Relaxed crystal structures

ScInS3 (Cmc21), relaxed in r2SCAN+rVV10:
{"group": "Cmc2_1", "cell": {"a": 3.87, "b": 19.009, "c": 6.332}, "sites": [["Sc", "4a", 0, 0.1698, 0], ["In", "4a", 0, 0.3897, 0.0615], ["S", "4a", 0, 0.0602, 0.7466], ["S", "4a", 0, 0.2738, 0.2669], ["S", "4a", 0, 0.3924, 0.682]]}

ScInS3 (I41/amd), relaxed in r2SCAN+rVV10:
{"group": "I4_1/amd", "origin": 2, "cell": {"a": 7.6, "c": 31.969}, "sites": [["In", "8e", 0, 0.25, 0.2044], ["In", "8c", 0, 0, 0], ["Sc", "16h", 0, 0.9807, 0.3333], ["S", "16h", 0, 0.9923, 0.2515], ["S", "16h", 0, 0.0161, 0.0801], ["S", "16h", 0, 0.0237, 0.4137]]}

In4Se3S2 (C2/m), relaxed in r2SCAN+rVV10:
{"group": "C2/m", "cell": {"a": 13.276, "b": 3.928, "c": 9.777, "beta": 120.74}, "sites": [["In", "4i", 0.2048, 0, 0.3176], ["In", "4i", 0.3993, 0, 0.1067], ["Se", "2a", 0, 0, 0], ["Se", "4i", 0.1943, 0, 0.7908], ["S", "4i", 0.3886, 0, 0.6094]]}

In4Se3S2 (C2/m), relaxed in r2SCAN+rVV10:
{"group": "C2/m", "cell": {"a": 29.544, "b": 3.982, "c": 7.896, "beta": 93.11}, "sites": [["In", "4i", 0.8002, 0, 0.9339], ["In", "4i", 0.4023, 0, 0.732], ["In", "4i", 0.0486, 0, 0.7478], ["In", "4i", 0.7915, 0, 0.4322], ["Se", "4i", 0.1054, 0, 0.5097], ["Se", "4i", 0.8975, 0, 0.9742], ["Se", "4i", 0.4952, 0, 0.7562], ["S", "4i", 0.6849, 0, 0.2778], ["S", "4i", 0.2884, 0, 0.1513]]}

In4Se3S2 (C2/m), relaxed in r2SCANh:
{"group": "C2/m", "cell": {"a": 13.357, "b": 3.931, "c": 9.824, "beta": 120.65}, "sites": [["In", "4i", 0.2075, 0, 0.3179], ["In", "4i", 0.4006, 0, 0.1068], ["Se", "2a", 0, 0, 0], ["Se", "4i", 0.1942, 0, 0.793], ["S", "4i", 0.3853, 0, 0.611]]}

In4Se3S2 (C2/m), relaxed in r2SCANh:
{"group": "C2/m", "cell": {"a": 29.609, "b": 3.998, "c": 7.967, "beta": 92.63}, "sites": [["In", "4i", 0.7999, 0, 0.9339], ["In", "4i", 0.403, 0, 0.7349], ["In", "4i", 0.049, 0, 0.7498], ["In", "4i", 0.7929, 0, 0.4349], ["Se", "4i", 0.1037, 0, 0.5043], ["Se", "4i", 0.8978, 0, 0.9745], ["Se", "4i", 0.4961, 0, 0.7555], ["S", "4i", 0.6837, 0, 0.274], ["S", "4i", 0.2876, 0, 0.1472]]}

In6S7 (P21/m), relaxed in r2SCAN+rVV10:
{"group": "P2_1/m", "cell": {"a": 9.108, "b": 3.886, "c": 17.19, "beta": 101.79}, "sites": [["In", "2e", 0.0233, 0.25, 0.1047], ["In", "2e", 0.0643, 0.25, 0.6215], ["In", "2e", 0.3265, 0.25, 0.9686], ["In", "2e", 0.4644, 0.25, 0.7747], ["In", "2e", 0.6454, 0.25, 0.4534], ["In", "2e", 0.815, 0.25, 0.6897], ["S", "2e", 0.1166, 0.25, 0.8454], ["S", "2e", 0.1645, 0.25, 0.4941], ["S", "2e", 0.2445, 0.25, 0.2263], ["S", "2e", 0.5368, 0.25, 0.0906], ["S", "2e", 0.5558, 0.25, 0.5907], ["S", "2e", 0.7565, 0.25, 0.3247], ["S", "2e", 0.8313, 0.25, 0.9681]]}

YInS2 (R-3m), relaxed in r2SCAN+rVV10:
{"group": "R-3m", "cell": {"a": 3.959, "c": 22.363}, "sites": [["In", "3a", 0, 0, 0], ["Y", "3b", 0, 0, 0.5], ["S", "6c", 0, 0, 0.2344]]}

CuIn5S8 (F-43m), relaxed in r2SCAN+rVV10:
{"group": "F-43m", "cell": {"a": 10.685}, "sites": [["Cu", "4a", 0, 0, 0], ["In", "4c", 0.25, 0.25, 0.25], ["In", "16e", 0.6312, 0.6312, 0.6312], ["S", "16e", 0.3839, 0.3839, 0.3839], ["S", "16e", 0.8735, 0.8735, 0.8735]]}
